Relaxed structures: Pm-3m Ni3Ge(111) on Fm-3m Al(111)

1 cell of Ni3Ge(111) on 3 of Al(111), with [1-10] along [1-21]; the film is strained by −2.2% and −2.2% in the plane and +1.8% along its normal. The learned potential PET-MAD placed the film on the substrate, for up to three pairs of terminations. DFT then relaxed up to 6 Å on each side of the interface, with the rest of the substrate held and the rest of the film rigid, and the same atoms of each slab alone.

The interface (18 Al, 6 Ge and 18 Ni atoms), relaxed in r2SCAN+rVV10:
42
Lattice="0 4.8717 0 -4.219 -2.4359 0 0 0 38.4" pbc="T T F"
Al -1.408 0.803 7.174
Al -2.814 3.239 7.174
Al -0.002 3.239 7.174
Al -4.217 -0.816 9.493
Al -2.811 1.62 9.493
Al -1.405 4.056 9.493
Al -2.813 0 11.789
Al 0 0 11.789
Al -1.406 2.436 11.789
Al -2.813 -1.624 14.085
Al -1.406 0.812 14.085
Al 0 3.248 14.085
Al -1.43 -0.8 16.392
Al -2.839 1.623 16.419
Al -0.023 1.616 16.404
Al -2.859 -0.046 18.682
Al -1.415 2.505 18.653
Al -0.039 4.82 18.735
Ni -1.551 -0.349 20.689
Ni -3.721 0.835 20.72
Ni -3.587 -1.559 20.781
Ge -1.567 2.002 21.142
Ge -0.142 4.477 22.899
Ni -2.277 0.791 22.981
Ni -0.125 2.029 22.988
Ni -2.25 3.272 22.992
Ni -0.852 0.798 25.024
Ni -2.964 2.022 25.027
Ni -0.846 3.241 25.03
Ge -2.962 -0.416 25.094
Ni -3.662 -1.628 27.108
Ni -1.551 -0.412 27.108
Ni -3.659 0.808 27.108
Ge -1.551 2.025 27.104
Ni -2.258 0.8 29.159
Ni -0.139 2.028 29.157
Ni -2.26 3.251 29.16
Ge -0.144 4.462 29.171
Ni -0.844 0.807 31.178
Ni -2.955 2.026 31.181
Ni -0.844 3.248 31.18
Ge -2.956 -0.408 31.323

The strained slab of Pm-3m Ni3Ge(111) alone (6 Ge and 18 Ni atoms), relaxed in r2SCAN+rVV10:
24
Lattice="0 4.8717 0 -4.219 -2.4359 0 0 0 24" pbc="T T F"
Ge -1.556 1.995 6.707
Ni -3.667 -1.661 6.88
Ni -1.554 -0.441 6.873
Ni -3.666 0.778 6.873
Ni -2.254 0.785 8.898
Ni -0.149 2.001 8.901
Ni -2.253 3.216 8.901
Ge -0.146 4.436 8.893
Ge -2.958 -0.436 10.962
Ni -0.848 0.78 10.961
Ni -2.96 2 10.961
Ni -0.848 3.219 10.962
Ni -3.66 -1.652 13.03
Ni -1.55 -0.436 13.03
Ni -3.658 0.785 13.03
Ge -1.55 2.002 13.026
Ni -2.257 0.777 15.081
Ni -0.137 2.004 15.079
Ni -2.259 3.228 15.083
Ge -0.143 4.438 15.093
Ni -0.843 0.784 17.1
Ni -2.954 2.002 17.103
Ni -0.843 3.224 17.102
Ge -2.955 -0.432 17.246
